Relaxed structures: Fm-3m Tl2PtCl6(110) on F-43m SiGe(110)

1 cell of Tl2PtCl6(110) on 3 of SiGe(110), with [1-10] along [1-1-2]; the film is strained by −1.2% and −1.2% in the plane and +1.2% along its normal. The learned potential PET-MAD placed the film on the substrate, for up to three pairs of terminations. DFT then relaxed up to 6 Å on each side of the interface, with the rest of the substrate held and the rest of the film rigid, and the same atoms of each slab alone.

The interface (36 Cl, 36 Ge, 6 H, 6 Pt, 36 Si and 12 Tl atoms), relaxed in r2SCAN+rVV10:
132
Lattice="3.9106 5.5305 0 -7.8213 5.5305 0 0 0 60.48" pbc="T T F"
H 0.014 0.519 7.612
H -1.949 3.64 7.582
H 1.962 3.64 7.582
H -3.897 6.05 7.612
H 0.014 6.05 7.612
H -1.949 9.171 7.582
Si 0.007 1.399 8.82
Ge -1.948 2.748 8.835
Si -3.903 6.929 8.82
Si 0.007 6.929 8.82
Ge -5.858 8.278 8.835
Ge -1.948 8.278 8.835
Si -5.86 4.153 10.754
Si -1.95 4.153 10.754
Si 1.961 4.153 10.754
Ge -7.814 5.533 10.755
Ge -3.903 5.533 10.755
Ge 0.007 5.533 10.755
Si 0.003 1.384 12.707
Ge -1.952 2.767 12.709
Si -3.908 6.914 12.707
Si 0.003 6.914 12.707
Ge -5.862 8.297 12.709
Ge -1.952 8.297 12.709
Ge 0 0 14.663
Si -5.866 4.148 14.663
Si -1.955 4.148 14.663
Si 1.955 4.148 14.663
Ge -3.911 5.53 14.663
Ge 0 5.531 14.663
Si 0 1.383 16.618
Ge -1.955 2.765 16.618
Ge 1.955 2.765 16.618
Si -3.911 6.913 16.618
Si 0 6.913 16.618
Ge -1.955 8.296 16.618
Ge 0 0 18.574
Si -5.866 4.148 18.574
Si -1.955 4.148 18.574
Si 1.955 4.148 18.574
Ge -3.911 5.53 18.574
Ge 0 5.531 18.574
Si 0 1.383 20.529
Ge -1.955 2.765 20.529
Ge 1.955 2.765 20.529
Si -3.911 6.913 20.529
Si 0 6.913 20.529
Ge -1.955 8.296 20.529
Ge 0 0 22.484
Si -5.866 4.148 22.484
Si -1.955 4.148 22.484
Si 1.955 4.148 22.484
Ge -3.911 5.53 22.484
Ge 0 5.531 22.484
Si 0 1.383 24.44
Ge -1.955 2.765 24.44
Ge 1.955 2.765 24.44
Si -3.911 6.913 24.44
Si 0 6.913 24.44
Ge -1.955 8.296 24.44
Si 1.956 4.174 26.332
Si -1.924 4.121 26.439
Ge -3.878 5.503 26.387
Ge 0.006 5.555 26.426
Si -1.925 9.639 26.446
Ge -3.887 11.035 26.374
Ge -5.853 8.264 28.196
Si 0.026 1.391 28.302
Si -3.871 6.941 28.337
Ge -1.962 2.73 28.436
Si 0.041 6.794 28.492
Ge -1.854 8.287 28.46
Ge -4.006 5.211 29.96
Ge -3.759 10.796 29.999
Si 1.937 4.14 30.075
Si -1.795 4.332 30.297
Ge 0.141 5.711 30.687
Si -1.913 9.389 30.71
Cl -5.441 8.219 31.553
Cl -0.722 0.651 32.017
Cl -2.091 3.534 32.387
Pt -0.27 2.396 33.409
Cl -6.379 6.717 34.324
Tl 0.028 6.78 34.297
Tl -4.456 9.447 34.608
Cl 0.004 3.943 35.064
Cl -3.306 6.356 35.916
Cl 2.367 6.351 36.023
Cl -1.459 9.09 35.989
Tl -2.321 3.451 37.643
Tl -6.465 6.333 37.564
Cl -0.503 6.366 37.581
Pt -2.404 7.683 37.608
Cl -4.321 9.016 37.65
Cl -3.352 6.353 39.259
Cl -1.443 9.015 39.255
Cl 0.504 3.485 39.423
Cl 2.508 6.352 39.428
Pt -0.447 2.154 41.077
Cl -2.36 3.488 41.081
Cl -6.358 6.35 41.078
Tl -0.456 6.302 41.077
Tl -4.343 9.06 41.074
Cl 0.513 3.484 42.727
Cl 2.514 6.353 42.73
Cl -3.358 6.352 42.9
Cl -1.451 9.016 42.894
Tl -2.387 3.529 44.546
Tl -6.322 6.302 44.549
Cl -0.492 6.35 44.549
Pt -2.403 7.685 44.548
Cl -4.315 9.018 44.553
Cl -3.352 6.353 46.202
Cl -1.443 9.015 46.198
Cl 0.504 3.485 46.366
Cl 2.508 6.352 46.371
Pt -0.447 2.154 48.026
Cl -2.344 3.504 48.024
Cl -6.371 6.333 48.025
Tl -0.454 6.309 48.029
Tl -4.34 9.057 48.029
Cl 0.51 3.493 49.678
Cl 2.512 6.347 49.68
Cl -3.348 6.345 49.866
Cl -1.453 9.02 49.863
Tl -2.49 3.603 51.431
Tl -6.208 6.239 51.428
Cl -0.499 6.331 51.526
Pt -2.4 7.683 51.542
Cl -4.301 9.035 51.525
Cl -3.362 6.329 53.159
Cl -1.44 9.037 53.163

The strained slab of Fm-3m Tl2PtCl6(110) alone (36 Cl, 6 Pt and 12 Tl atoms), relaxed in r2SCAN+rVV10:
54
Lattice="3.9106 5.5305 0 -7.8213 5.5305 0 0 0 34.56" pbc="T T F"
Cl -0.293 0.657 6.975
Cl 1.626 3.368 6.973
Pt 0.666 2.014 8.582
Cl -1.236 3.359 8.603
Cl -5.254 6.198 8.608
Tl 0.814 6.057 8.716
Tl -3.392 9.035 8.717
Cl -0.284 0.676 10.256
Cl 1.613 3.355 10.255
Cl -4.253 3.344 10.415
Cl -2.238 6.212 10.418
Tl -1.289 3.395 12.056
Tl -5.204 6.166 12.057
Cl 0.604 6.196 12.069
Pt -1.289 7.544 12.069
Cl -3.182 8.893 12.072
Cl -4.242 3.345 13.723
Cl -2.24 6.214 13.727
Cl -0.292 0.682 13.896
Cl 1.615 3.347 13.891
Pt 0.664 2.015 15.545
Cl -1.249 3.349 15.549
Cl -5.246 6.211 15.546
Tl 0.655 6.163 15.545
Tl -3.232 8.921 15.543
Cl -0.285 0.684 17.199
Cl 1.624 3.345 17.195
Cl -4.251 3.346 17.363
Cl -2.247 6.213 17.368
Tl -1.276 3.39 19.014
Tl -5.211 6.163 19.017
Cl 0.619 6.211 19.017
Pt -1.292 7.546 19.017
Cl -3.204 8.879 19.021
Cl -4.242 3.345 20.666
Cl -2.24 6.214 20.67
Cl -0.292 0.682 20.839
Cl 1.615 3.347 20.834
Pt 0.664 2.015 22.494
Cl -1.233 3.365 22.492
Cl -5.26 6.195 22.493
Tl 0.657 6.17 22.497
Tl -3.229 8.918 22.497
Cl -0.287 0.677 24.148
Cl 1.621 3.354 24.146
Cl -4.253 3.35 24.332
Cl -2.237 6.206 24.334
Tl -1.379 3.464 25.899
Tl -5.097 6.101 25.896
Cl 0.612 6.192 25.995
Pt -1.289 7.544 26.01
Cl -3.19 8.896 25.993
Cl -4.239 3.367 27.631
Cl -2.251 6.19 27.627
